Relaxed surfaces of WSe (P63/m)

Miller indices refer to the conventional cell with roughly a = 8.6 Å, c = 4.4 Å. A slab's termination, or an adsorbate's site, needn't be the most stable one. Unless it was free, the lattice is the bulk crystal's, which may come from another functional.

A (10-10) slab (12 Se and 12 W atoms), relaxed in r2SCAN:
24
Lattice="4.4069 0 0 0 8.8084 0 0 0 28.3084" pbc="T T F"
Se 3.305 3.698 7.381
Se 1.102 6.63 8.252
W 1.102 4.047 8.832
W 3.305 5.542 9.273
Se 1.102 1.479 9.482
W 3.305 2.909 9.903
W 1.102 5.908 10.792
Se 3.305 7.331 11.221
W 1.102 3.264 11.425
W 3.305 4.766 11.874
Se 3.305 2.185 12.451
Se 1.102 5.115 13.317
Se 3.305 8.098 14.992
Se 1.102 2.219 15.858
W 1.102 8.447 16.435
W 3.305 1.14 16.883
Se 1.102 5.881 17.087
W 3.305 7.305 17.517
W 1.102 1.495 18.405
Se 3.305 2.925 18.827
W 1.102 7.67 19.036
W 3.305 0.357 19.477
Se 3.305 6.582 20.056
Se 1.102 0.706 20.927

A (10-10) slab with CO2H added as an adsorbate (1 C, 1 H, 2 O, 24 Se and 24 W atoms), relaxed in r2SCAN with the first 24 atoms held:
52
Lattice="-8.8137 0 0 -4.4069 -8.8084 0 0 0 28.3084" pbc="T T F"
Se -9.915 -5.111 6.131
Se -5.509 -5.111 6.131
Se -7.712 -2.178 7.002
Se -3.305 -2.178 7.002
W -7.712 -4.761 7.582
W -3.305 -4.761 7.582
W -9.915 -3.266 8.023
W -5.509 -3.266 8.023
Se -12.119 -7.329 8.232
Se -7.712 -7.329 8.232
W -9.915 -5.899 8.653
W -5.509 -5.899 8.653
W -7.712 -2.901 9.542
W -3.305 -2.901 9.542
Se -5.509 -1.477 9.971
Se -1.102 -1.477 9.971
W -7.712 -5.544 10.175
W -3.305 -5.544 10.175
W -9.915 -4.043 10.624
W -5.509 -4.043 10.624
Se -9.915 -6.623 11.201
Se -5.509 -6.623 11.201
Se -7.712 -3.693 12.067
Se -3.305 -3.693 12.067
Se -5.545 -0.729 13.778
Se -1.13 -0.734 13.777
Se -7.745 -6.61 14.627
Se -3.337 -6.61 14.627
W -7.746 -0.369 15.235
W -3.337 -0.375 15.231
W -9.946 -7.671 15.643
W -5.544 -7.67 15.645
Se -7.742 -2.934 15.883
Se -3.341 -2.938 15.921
W -5.527 -1.48 16.31
W -1.149 -1.485 16.307
W -12.155 -7.295 17.175
W -7.74 -7.317 17.18
Se -9.928 -5.82 17.545
Se -5.546 -5.846 17.563
W -7.745 -1.173 17.789
W -3.339 -1.125 17.841
W -9.957 -8.395 18.248
W -5.533 -8.405 18.249
Se -5.579 -2.151 18.885
Se -1.097 -2.161 18.878
Se -7.747 -8.055 19.711
H -10.868 -5.413 19.693
Se -12.163 -7.826 19.782
O -2.647 -5.091 20.405
C -3.589 -5.96 20.687
O -4.511 -5.808 21.408

A (10-10) slab with CO2H added as an adsorbate (1 C, 1 H, 2 O, 24 Se and 24 W atoms), relaxed in r2SCAN with the first 24 atoms held:
52
Lattice="-8.8137 0 0 -4.4069 -8.8084 0 0 0 28.3084" pbc="T T F"
Se -9.915 -5.111 6.131
Se -5.509 -5.111 6.131
Se -7.712 -2.178 7.002
Se -3.305 -2.178 7.002
W -7.712 -4.761 7.582
W -3.305 -4.761 7.582
W -9.915 -3.266 8.023
W -5.509 -3.266 8.023
Se -12.119 -7.329 8.232
Se -7.712 -7.329 8.232
W -9.915 -5.899 8.653
W -5.509 -5.899 8.653
W -7.712 -2.901 9.542
W -3.305 -2.901 9.542
Se -5.509 -1.477 9.971
Se -1.102 -1.477 9.971
W -7.712 -5.544 10.175
W -3.305 -5.544 10.175
W -9.915 -4.043 10.624
W -5.509 -4.043 10.624
Se -9.915 -6.623 11.201
Se -5.509 -6.623 11.201
Se -7.712 -3.693 12.067
Se -3.305 -3.693 12.067
Se -5.513 -0.757 13.781
Se -1.099 -0.727 13.767
Se -7.707 -6.613 14.645
Se -3.311 -6.611 14.65
W -7.699 -0.377 15.24
W -3.32 -0.377 15.234
W -9.915 -7.704 15.674
W -5.511 -7.705 15.682
Se -7.749 -2.948 15.924
Se -3.271 -2.948 15.907
W -1.103 -1.52 16.237
W -5.51 -1.538 16.303
W -12.118 -7.321 17.193
W -7.715 -7.324 17.194
Se -9.916 -5.913 17.616
Se -5.508 -5.916 17.621
W -7.721 -1.136 17.845
W -3.297 -1.142 17.836
W -9.91 -8.483 18.257
W -5.513 -8.471 18.273
Se -5.512 -2.245 18.858
Se -1.108 -2.198 19.083
Se -12.099 -8.064 19.741
Se -7.716 -8.099 19.727
H -8.588 -0.954 21.114
C -1.303 -2.089 21.165
O -2.212 -2.652 21.663
O -9.16 -1.422 21.76

A (10-10) slab with CO2H added as an adsorbate (1 C, 1 H, 2 O, 24 Se and 24 W atoms), relaxed in r2SCAN with the first 24 atoms held:
52
Lattice="-8.8137 0 0 -4.4069 -8.8084 0 0 0 28.3084" pbc="T T F"
Se -9.915 -5.111 6.131
Se -5.509 -5.111 6.131
Se -7.712 -2.178 7.002
Se -3.305 -2.178 7.002
W -7.712 -4.761 7.582
W -3.305 -4.761 7.582
W -9.915 -3.266 8.023
W -5.509 -3.266 8.023
Se -12.119 -7.329 8.232
Se -7.712 -7.329 8.232
W -9.915 -5.899 8.653
W -5.509 -5.899 8.653
W -7.712 -2.901 9.542
W -3.305 -2.901 9.542
Se -5.509 -1.477 9.971
Se -1.102 -1.477 9.971
W -7.712 -5.544 10.175
W -3.305 -5.544 10.175
W -9.915 -4.043 10.624
W -5.509 -4.043 10.624
Se -9.915 -6.623 11.201
Se -5.509 -6.623 11.201
Se -7.712 -3.693 12.067
Se -3.305 -3.693 12.067
Se -1.083 -0.756 13.733
Se -5.489 -0.744 13.794
Se -12.049 -6.614 14.625
Se -7.743 -6.614 14.625
W -7.708 -0.384 15.217
W -3.27 -0.384 15.217
W -5.489 -7.697 15.59
W -9.896 -7.72 15.684
Se -7.647 -2.942 15.91
Se -3.331 -2.942 15.91
W -1.082 -1.526 16.25
W -5.489 -1.469 16.322
W -12.099 -7.335 17.172
W -7.693 -7.335 17.172
Se -5.489 -5.863 17.443
Se -9.896 -5.998 17.627
W -7.69 -1.105 17.813
W -3.289 -1.105 17.813
W -5.489 -8.472 18.115
Se -9.896 -2.283 18.745
Se -5.489 -2.084 18.846
W -9.897 -8.285 18.888
Se -12.35 -8.074 19.7
Se -7.443 -8.075 19.7
O -9.896 -6.755 20.522
O -5.49 -0.042 21.05
C -9.896 -7.643 21.417
H -9.897 -7.375 22.477

A (10-10) slab with CO2H added as an adsorbate (1 C, 1 H, 2 O, 24 Se and 24 W atoms), relaxed in r2SCAN with the first 24 atoms held:
52
Lattice="-8.8137 0 0 -4.4069 -8.8084 0 0 0 28.3084" pbc="T T F"
Se -9.915 -5.111 6.131
Se -5.509 -5.111 6.131
Se -7.712 -2.178 7.002
Se -3.305 -2.178 7.002
W -7.712 -4.761 7.582
W -3.305 -4.761 7.582
W -9.915 -3.266 8.023
W -5.509 -3.266 8.023
Se -12.119 -7.329 8.232
Se -7.712 -7.329 8.232
W -9.915 -5.899 8.653
W -5.509 -5.899 8.653
W -7.712 -2.901 9.542
W -3.305 -2.901 9.542
Se -5.509 -1.477 9.971
Se -1.102 -1.477 9.971
W -7.712 -5.544 10.175
W -3.305 -5.544 10.175
W -9.915 -4.043 10.624
W -5.509 -4.043 10.624
Se -9.915 -6.623 11.201
Se -5.509 -6.623 11.201
Se -7.712 -3.693 12.067
Se -3.305 -3.693 12.067
Se -5.488 -0.805 13.783
Se -1.207 -0.733 13.826
Se -3.346 -6.599 14.639
Se -7.702 -6.627 14.658
W -7.722 -0.364 15.215
W -3.36 -0.361 15.324
W -9.952 -7.688 15.624
W -5.507 -7.692 15.724
Se -7.756 -2.905 15.803
Se -3.346 -2.855 16.181
W -5.56 -1.568 16.309
W -1.136 -1.475 16.34
W -12.154 -7.346 17.191
W -7.68 -7.328 17.189
Se -9.92 -5.889 17.493
Se -5.515 -5.948 17.76
W -7.722 -1.143 17.809
W -9.917 -8.486 18.157
W -3.21 -1.297 18.29
W -5.495 -8.504 18.46
Se -9.76 -2.508 18.645
Se -5.611 -2.284 18.832
Se -11.98 -8.073 19.7
Se -7.969 -7.814 19.65
O -3.062 -1.727 20.372
O -1.281 -0.406 20.751
C -2.157 -1.213 21.111
H -2.185 -1.529 22.161

A (10-10) slab with CO2H added as an adsorbate (1 C, 1 H, 2 O, 24 Se and 24 W atoms), relaxed in r2SCAN with the first 24 atoms held:
52
Lattice="-8.8137 0 0 -4.4069 -8.8084 0 0 0 28.3084" pbc="T T F"
Se -9.915 -5.111 6.131
Se -5.509 -5.111 6.131
Se -7.712 -2.178 7.002
Se -3.305 -2.178 7.002
W -7.712 -4.761 7.582
W -3.305 -4.761 7.582
W -9.915 -3.266 8.023
W -5.509 -3.266 8.023
Se -12.119 -7.329 8.232
Se -7.712 -7.329 8.232
W -9.915 -5.899 8.653
W -5.509 -5.899 8.653
W -7.712 -2.901 9.542
W -3.305 -2.901 9.542
Se -5.509 -1.477 9.971
Se -1.102 -1.477 9.971
W -7.712 -5.544 10.175
W -3.305 -5.544 10.175
W -9.915 -4.043 10.624
W -5.509 -4.043 10.624
Se -9.915 -6.623 11.201
Se -5.509 -6.623 11.201
Se -7.712 -3.693 12.067
Se -3.305 -3.693 12.067
Se -5.634 -0.718 13.751
Se -1.165 -0.584 13.789
Se -7.774 -6.716 14.642
Se -3.313 -6.463 14.735
W -3.438 -0.448 15.092
W -7.798 -0.299 15.206
W -9.991 -7.722 15.728
W -5.489 -7.574 15.683
Se -3.313 -2.968 15.782
Se -7.923 -2.841 15.778
W -5.588 -1.546 16.262
W -1.287 -1.311 16.362
W -7.693 -7.669 17.188
W -12.16 -7.161 17.277
Se -9.551 -6.031 17.702
Se -5.92 -5.93 17.686
W -7.798 -1.034 17.731
O -3.327 -5.079 18.046
W -3.548 -1.603 18.007
W -9.956 -8.555 18.267
W -5.486 -8.42 18.419
Se -5.882 -2.337 18.784
Se -9.782 -2.139 18.875
C -3.327 -4.536 19.172
O -3.384 -3.291 19.362
Se -7.757 -8.502 19.756
Se -12.112 -8.013 19.752
H -3.272 -5.155 20.077

A (10-10) slab (24 Se and 24 W atoms), relaxed in r2SCAN with the first 24 atoms held:
48
Lattice="-8.8137 0 0 -4.4069 -8.8084 0 0 0 28.3084" pbc="T T F"
Se -9.915 -5.111 6.131
Se -5.509 -5.111 6.131
Se -7.712 -2.178 7.002
Se -3.305 -2.178 7.002
W -7.712 -4.761 7.582
W -3.305 -4.761 7.582
W -9.915 -3.266 8.023
W -5.509 -3.266 8.023
Se -12.119 -7.329 8.232
Se -7.712 -7.329 8.232
W -9.915 -5.899 8.653
W -5.509 -5.899 8.653
W -7.712 -2.901 9.542
W -3.305 -2.901 9.542
Se -5.509 -1.477 9.971
Se -1.102 -1.477 9.971
W -7.712 -5.544 10.175
W -3.305 -5.544 10.175
W -9.915 -4.043 10.624
W -5.509 -4.043 10.624
Se -9.915 -6.623 11.201
Se -5.509 -6.623 11.201
Se -7.712 -3.693 12.067
Se -3.305 -3.693 12.067
Se -5.496 -0.702 13.753
Se -1.09 -0.702 13.753
Se -7.7 -6.581 14.614
Se -3.293 -6.581 14.614
W -7.699 -0.352 15.192
W -3.293 -0.352 15.192
W -9.903 -7.654 15.639
W -5.496 -7.655 15.638
Se -7.7 -2.913 15.854
Se -3.293 -2.913 15.854
W -5.496 -1.492 16.277
W -1.089 -1.492 16.276
W -12.107 -7.291 17.163
W -7.7 -7.291 17.163
Se -9.903 -5.866 17.58
Se -5.496 -5.867 17.581
W -7.7 -1.122 17.8
W -3.293 -1.122 17.8
W -9.903 -8.429 18.24
W -5.496 -8.429 18.241
Se -9.903 -2.201 18.821
Se -5.496 -2.203 18.82
Se -12.106 -8.079 19.685
Se -7.701 -8.079 19.685
